Relaxed structures: P63/mmc Ru(0001) on P4/mmm MnPt(101)

4 cells of Ru(0001) on 1 of MnPt(101), with [11-20] along [1-1-1]; the film is strained by +4.7% and −1.3% in the plane and −0.6% along its normal. The learned potential PET-MAD placed the film on the substrate, for up to three pairs of terminations. DFT then relaxed up to 6 Å on each side of the interface, with the rest of the substrate held and the rest of the film rigid, and the same atoms of each slab alone.

The interface (Mn12Pt12Ru24), relaxed in r2SCAN+rVV10:
48
Lattice="5.4112 0 0 2.4604 4.8195 0 0 0 38.4" pbc="T T F"
Mn 0.495 0.303 7.304
Pt 3.2 0.303 7.304
Pt 1.725 2.713 7.304
Mn 4.431 2.713 7.304
Mn 1.97 1.206 9.538
Pt 4.676 1.206 9.538
Pt 3.2 3.616 9.538
Mn 5.906 3.616 9.538
Mn 3.445 2.11 11.773
Pt 6.151 2.11 11.773
Pt 4.676 4.519 11.773
Mn 7.381 4.519 11.773
Mn 0.974 0.596 14
Pt 3.68 0.596 14.001
Pt 2.204 3.006 14.001
Mn 4.91 3.006 14
Mn 2.444 1.496 16.232
Pt 5.142 1.492 16.229
Pt 3.667 3.901 16.229
Mn 6.38 3.906 16.232
Pt 6.623 2.397 18.431
Pt 5.147 4.807 18.431
Mn 3.915 2.396 18.494
Mn 7.85 4.806 18.494
Ru 1.327 0.811 20.706
Ru 4.006 0.795 20.687
Ru 2.53 3.204 20.687
Ru 5.263 3.221 20.707
Ru 3.92 2.399 22.734
Ru 6.621 2.396 22.744
Ru 5.145 4.806 22.744
Ru 7.856 4.808 22.734
Ru 1.297 0.793 24.845
Ru 4.008 0.796 24.846
Ru 2.533 3.206 24.846
Ru 5.233 3.202 24.845
Ru 3.912 2.393 26.96
Ru 6.617 2.393 26.96
Ru 5.142 4.803 26.96
Ru 7.847 4.803 26.96
Ru 1.307 0.799 29.095
Ru 4.012 0.799 29.095
Ru 2.537 3.209 29.095
Ru 5.242 3.209 29.095
Ru 3.902 2.387 31.131
Ru 6.607 2.387 31.131
Ru 5.132 4.796 31.131
Ru 7.838 4.796 31.131

The strained slab of P63/mmc Ru(0001) alone (Ru24), relaxed in r2SCAN+rVV10:
24
Lattice="5.4112 0 0 2.4604 4.8195 0 0 0 24" pbc="T T F"
Ru 1.29 0.785 6.817
Ru 3.995 0.785 6.817
Ru 2.52 3.195 6.817
Ru 5.225 3.195 6.817
Ru 3.892 2.379 8.824
Ru 6.598 2.378 8.824
Ru 5.122 4.788 8.824
Ru 7.828 4.788 8.824
Ru 1.275 0.777 10.939
Ru 3.981 0.777 10.939
Ru 2.506 3.186 10.939
Ru 5.211 3.186 10.939
Ru 3.884 2.374 13.049
Ru 6.59 2.374 13.049
Ru 5.114 4.784 13.049
Ru 7.82 4.784 13.049
Ru 1.279 0.78 15.184
Ru 3.985 0.78 15.184
Ru 2.509 3.19 15.184
Ru 5.215 3.19 15.184
Ru 3.874 2.367 17.22
Ru 6.58 2.367 17.22
Ru 5.105 4.777 17.22
Ru 7.81 4.777 17.22
